Relaxed surfaces of Ag2InGaSe4 (I-4)

Miller indices refer to the conventional cell with roughly a = 6.1 Å, c = 11.7 Å. A slab's termination, or an adsorbate's site, needn't be the most stable one. Unless it was free, the lattice is the bulk crystal's, which may come from another functional.

A (101) slab (6 Ag, 3 Ga, 3 In and 12 Se atoms), relaxed in r2SCAN+rVV10 with the first 10 atoms held:
24
Lattice="6.0522 0 0 -3.0261 6.4467 0 0 0 29.6984" pbc="T T F"
Se 1.599 5.686 11.81
Ag 3.026 3.606 12.544
Se 1.402 1.618 13.104
Ag 0 6.119 13.88
Se -1.599 4.161 14.679
In 0 2.185 15.216
Se 4.651 0.117 15.927
Ga 3.026 4.699 16.552
Se 1.599 2.846 17.154
Ag 3.026 0.765 17.888
Se 1.049 4.323 7.477
Ag 2.892 5.801 8.144
Ag 2.757 3.025 8.914
Se 1.565 0.638 9.392
In 0.119 4.993 9.764
Se -1.348 2.982 10.604
Ga 0.013 1.065 11.21
Se -1.677 5.264 18.454
Ag 0.158 3.543 19.264
Se 4.593 1.45 19.912
In 2.96 5.75 20.601
Ga 2.637 1.728 21.185
Se 1.526 3.783 21.492
Se -1.289 6.376 22.321

A (101) slab (6 Ag, 3 Ga, 3 In and 12 Se atoms), relaxed in r2SCAN+rVV10 with the first 10 atoms held:
24
Lattice="6.0522 0 0 -3.0261 6.4467 0 0 0 29.633" pbc="T T F"
Ag 0 6.119 11.745
Se -1.599 4.161 12.544
In 0 2.185 13.081
Se 4.651 0.117 13.792
Ga 3.026 4.699 14.417
Se 1.599 2.846 15.019
Ag 3.026 0.765 15.753
Se -1.624 5.223 16.313
Ag 0 3.278 17.089
Se 4.454 1.321 17.888
Se 1.492 0.457 7.281
Se 4.631 2.767 8.188
In -0.353 5.061 8.504
Ga 0.034 1.058 9.042
Se 1.758 5.561 9.838
Ag 3.266 3.389 10.3
Se 1.397 1.627 10.976
In 3.031 5.806 18.424
Se 1.665 3.692 19.1
Ga 3.112 1.867 19.845
Se -1.277 6.32 20.305
Ag -0.319 3.841 20.705
Ag -0.108 1.062 21.428
Se 3.984 2.456 21.965

A (102) slab (10 Ag, 5 Ga, 5 In and 20 Se atoms), relaxed in r2SCAN+rVV10 with the first 8 atoms held:
40
Lattice="6.0522 0 0 0 16.6172 0 0 0 22.9295" pbc="T T F"
Se 1.402 16.25 11.346
Se 1.599 3.902 11.43
Ag 3.026 1.696 11.456
Ga 3.026 5.85 11.456
Se 1.624 7.817 11.464
In 3.026 10.004 11.456
Ag 3.026 14.159 11.456
Se 1.427 12.048 11.583
Se 1.4 8.37 6.892
Se 1.249 3.98 7.036
Se 1.666 12.17 7.029
Se 1.354 16.305 7.429
Ag 2.364 6.17 7.836
Ga 2.556 10.1 7.816
Ag 2.564 2.016 7.939
In 2.641 14.24 8.16
In 0.06 3.961 9.249
Ag 0.231 7.884 9.178
Ag 0.211 12.012 9.233
Se 4.427 10.056 9.255
Se 4.665 1.735 9.413
Ga 6.023 16.407 9.383
Se 4.425 5.959 9.484
Se 4.799 14.274 9.477
Se 4.458 5.911 13.421
Se 4.637 9.954 13.499
Se 4.635 13.915 13.533
In 6.012 16.065 13.521
Se 4.625 1.707 13.57
Ga 0.027 11.915 13.642
Ag 0.157 3.94 13.653
Ag 0.393 7.945 13.793
Ga 2.679 1.614 14.851
Ag 2.495 9.75 15.035
Ag 2.5 13.888 14.971
In 2.519 5.798 15.074
Se 1.576 16.287 15.552
Se 1.144 11.882 15.678
Se 1.628 3.473 15.827
Se 1.371 7.683 16.178

A (121) slab (8 Ag, 4 Ga, 4 In and 16 Se atoms), relaxed in r2SCAN+rVV10 with the first 13 atoms held:
32
Lattice="7.1216 0 0 0.5934 11.1187 0 0 0 24.5939" pbc="T T F"
Se 0.49 8.752 10.632
In 5.143 7.962 10.811
Se 6.012 1.761 11.098
Ag 3.561 0.824 11.469
Se 5.062 5.515 11.68
Ag 2.572 4.804 12.127
Se 3.866 9.503 12.466
Ga 1.583 8.785 12.786
Se 2.468 2.438 13.265
In 7.122 1.647 13.444
Se 1.462 6.566 13.731
Ag 6.133 5.628 14.102
Se 7.633 10.319 14.314
Se 5.584 0.1 6.87
Se 4.992 3.995 8.038
Ga 4.54 10.314 8.091
Se 4.288 7.954 8.363
In 2.972 2.849 8.948
Se 2.17 0.456 9.164
Ag 7.144 11.003 9.21
Ag 2.106 7.114 9.415
Se 1.297 4.652 9.764
Ga 6.107 3.98 10.119
Se 5.69 3.171 14.905
Ag 4.973 9.673 14.928
In 3.372 6.153 15.423
Ga 3.465 2.316 15.543
Ag 2.433 10.702 15.784
Se 5.441 7.332 16.034
Ag 0.449 3.966 16.275
Se 3.895 0.396 16.806
Se 2.791 4.173 16.989

A (001) slab (12 Ag, 6 Ga, 6 In and 24 Se atoms), relaxed in r2SCAN+rVV10 with the first 28 atoms held:
48
Lattice="8.5591 0 0 0 8.5591 0 0 0 31.4771" pbc="T T F"
Se 2.122 0.139 11.539
Se 2.158 4.14 11.539
Se 6.401 4.419 11.539
Se 6.438 8.42 11.539
Ga 2.14 2.14 12.892
Ag 6.419 2.14 12.892
Ag 2.14 6.419 12.892
Ga 6.419 6.419 12.892
Se 4.14 2.122 14.246
Se 0.139 2.158 14.246
Se 4.419 6.438 14.246
Se 8.42 6.401 14.246
Ag 0 0 15.739
In 4.28 0 15.739
In 0 4.28 15.739
Ag 4.28 4.28 15.739
Se 6.401 0.139 17.231
Se 6.438 4.14 17.231
Se 2.122 4.419 17.231
Se 2.158 8.42 17.231
Ag 2.14 2.14 18.585
Ga 6.419 2.14 18.585
Ga 2.14 6.419 18.585
Ag 6.419 6.419 18.585
Se 8.42 2.122 19.938
Se 4.419 2.158 19.938
Se 0.139 6.438 19.938
Se 4.14 6.401 19.938
Se 3.95 6.3 8.28
Ag 6.419 6.419 8.303
Se 0.33 6.539 8.28
Se 0.061 2.089 8.623
Ga 6.419 2.14 8.638
Se 4.219 2.19 8.623
Ag 8.543 4.597 9.965
Ag 4.296 8.242 9.965
In 4.232 4.54 10.061
In 0.047 8.299 10.061
In 0.134 0.041 21.428
In 4.146 4.239 21.428
Ag 4.345 0.023 21.509
Ag 8.494 4.257 21.509
Se 2.191 0.937 22.888
Se 2.088 3.342 22.888
Se 6.251 4.6 22.932
Se 6.587 8.238 22.932
Ag 6.419 2.14 23.135
Ga 6.419 6.419 24.856

A (101) slab (8 Ag, 4 Ga, 4 In and 16 Se atoms), relaxed in r2SCAN+rVV10 with the first 11 atoms held:
32
Lattice="6.0522 0 0 -3.0261 6.4467 0 0 0 35.0424" pbc="T T F"
Ag 0 6.119 13.88
Se -1.599 4.161 14.679
In 0 2.185 15.216
Se 4.651 0.117 15.927
Ga 3.026 4.699 16.552
Se 1.599 2.846 17.154
Ag 3.026 0.765 17.888
Se -1.624 5.223 18.448
Ag 0 3.278 19.224
Se 4.454 1.321 20.023
In 3.026 5.791 20.56
Se 1.081 4.31 7.475
Ag 2.925 5.777 8.157
Ag 2.773 2.991 8.907
Se 1.593 0.607 9.416
In 0.159 4.969 9.77
Se -1.309 2.942 10.572
Ga 0.042 1.035 11.236
Se 1.617 5.66 11.832
Ag 3.092 3.587 12.494
Se 1.423 1.636 13.118
Se 1.597 3.734 21.279
Ga 3.018 1.873 21.873
Se -1.378 6.428 22.478
Ag 0.083 4.356 23.376
Se 4.369 2.448 23.78
Ag 0.2 0.768 24.527
Se 1.647 5.105 25.326
In 2.992 2.904 25.958
Ga -0.363 5.341 26.521
Se 1.528 0.942 26.802
Se -1.23 3.521 27.652

A (101) slab (8 Ag, 4 Ga, 4 In and 16 Se atoms), relaxed in r2SCAN+rVV10 with the first 11 atoms held:
32
Lattice="6.0522 0 0 -3.0261 6.4467 0 0 0 34.977" pbc="T T F"
Ga 3.026 4.699 14.417
Se 1.599 2.846 15.019
Ag 3.026 0.765 15.753
Se -1.624 5.223 16.313
Ag 0 3.278 17.089
Se 4.454 1.321 17.888
In 3.026 5.791 18.425
Se 1.624 3.723 19.136
Ga 3.026 1.858 19.761
Se 1.599 0.005 20.363
Ag 0 4.371 21.097
Se 1.509 0.468 7.278
Se 4.642 2.775 8.179
In -0.348 5.07 8.51
Ga 0.045 1.068 9.034
Se 1.781 5.558 9.822
Ag 3.279 3.381 10.296
Se 1.399 1.631 10.975
Ag 0.002 6.112 11.694
Se -1.591 4.145 12.54
In 0.008 2.173 13.09
Se 4.643 0.113 13.794
Se 4.427 2.382 21.651
Ag -0.003 0.441 22.43
Se 1.431 4.934 23.239
In 3.036 2.969 23.764
Se 1.666 0.857 24.441
Ga 0.084 5.479 25.194
Se -1.278 3.485 25.652
Ag -0.319 1.004 26.045
Ag 2.909 4.671 26.764
Se 0.956 6.071 27.311

A (102) slab (10 Ag, 5 Ga, 5 In and 20 Se atoms), relaxed in r2SCAN+rVV10 with the first 8 atoms held:
40
Lattice="6.0486 0 0 0 16.6047 0 0 0 22.9234" pbc="T T F"
Se 1.401 16.236 11.343
Se 1.598 3.897 11.428
Ag 3.024 1.692 11.453
Ga 3.024 5.844 11.453
Se 1.623 7.809 11.461
In 3.024 9.995 11.453
Ag 3.024 14.146 11.453
Se 1.426 12.037 11.58
Se 1.401 8.358 6.888
Se 1.243 3.972 7.03
Se 1.671 12.156 7.021
Se 1.351 16.288 7.423
Ag 2.362 6.158 7.834
Ga 2.56 10.087 7.811
Ag 2.56 2.01 7.932
In 2.642 14.226 8.155
In 0.061 3.955 9.247
Ag 0.232 7.877 9.175
Ag 0.218 12.001 9.225
Se 4.428 10.047 9.254
Se 4.661 1.731 9.409
Ga 6.021 16.393 9.379
Se 4.421 5.952 9.481
Se 4.798 14.259 9.475
Se 4.457 5.905 13.418
Se 4.635 9.945 13.495
Se 4.631 13.906 13.531
In 6.009 16.055 13.519
Se 4.623 1.708 13.568
Ga 0.028 11.906 13.64
Ag 0.164 3.938 13.656
Ag 0.396 7.935 13.792
Ga 2.681 1.613 14.853
Ag 2.493 9.741 15.03
Ag 2.498 13.878 14.97
In 2.519 5.794 15.072
Se 1.574 16.274 15.553
Se 1.14 11.872 15.677
Se 1.631 3.47 15.832
Se 1.371 7.678 16.178
